Relaxed crystal structures

Mg8B5N10I (Imma), relaxed in r2SCAN:
{"group": "Imma", "cell": {"a": 9.345, "b": 13.527, "c": 11.182}, "sites": [["Mg", "8f", 0.2488, 0, 0], ["Mg", "8g", 0.25, 0.0658, 0.25], ["Mg", "8g", 0.25, 0.6452, 0.25], ["Mg", "8i", 0.2041, 0.25, 0.0252], ["B", "4e", 0, 0.25, 0.8464], ["B", "8h", 0, 0.0442, 0.6483], ["B", "8h", 0, 0.1139, 0.0994], ["N", "8i", 0.1426, 0.25, 0.8492], ["N", "16j", 0.1424, 0.0431, 0.65], ["N", "16j", 0.1432, 0.1152, 0.0971], ["I", "4e", 0, 0.25, 0.4031]]}

K2B4N4S (P63/mmc), relaxed in r2SCAN:
{"group": "P6_3/mmc", "cell": {"a": 5, "c": 17.372}, "sites": [["K", "4f", "1/3", "2/3", 0.0667], ["S", "2a", 0, 0, 0], ["B", "2b", 0, 0, 0.25], ["B", "6h", 0.5003, 0.0006, 0.25], ["N", "2d", "2/3", "1/3", 0.25], ["N", "6h", 0.1669, 0.3338, 0.25]]}

Rb2B4N4S (P63/mmc), relaxed in r2SCAN:
{"group": "P6_3/mmc", "cell": {"a": 5.008, "c": 18.995}, "sites": [["Rb", "4f", "1/3", "2/3", 0.0726], ["S", "2a", 0, 0, 0], ["B", "2b", 0, 0, 0.25], ["B", "6h", 0.5002, 0.0004, 0.25], ["N", "2d", "2/3", "1/3", 0.25], ["N", "6h", 0.1668, 0.3336, 0.25]]}

Rb6B16N16Te3 (P312), relaxed in r2SCAN:
{"group": "P312", "cell": {"a": 10.002, "c": 9.407}, "sites": [["Rb", "6l", 0.3328, -0.0003, 0.1418], ["Te", "1a", 0, 0, 0], ["Te", "1c", "1/3", "2/3", 0], ["Te", "1e", "2/3", "1/3", 0], ["B", "1d", "1/3", "2/3", 0.5], ["B", "3k", 0.0831, 0.9169, 0.5], ["B", "3k", 0.5836, 0.4164, 0.5], ["B", "3k", 0.8334, 0.1666, 0.5], ["B", "6l", 0.0835, 0.417, 0.5014], ["N", "1f", "2/3", "1/3", 0.5], ["N", "3k", 0.9166, 0.0834, 0.5], ["N", "3k", 0.4167, 0.5833, 0.5], ["N", "3k", 0.1666, 0.8334, 0.5], ["N", "6l", 0.9167, 0.5834, 0.5012]]}

CsK2BN2 (I4/mmm), relaxed in r2SCAN:
{"group": "I4/mmm", "cell": {"a": 4.728, "c": 11.323}, "sites": [["K", "4d", 0, 0.5, 0.25], ["Cs", "2b", 0, 0, 0.5], ["B", "2a", 0, 0, 0], ["N", "4e", 0, 0, 0.1192]]}
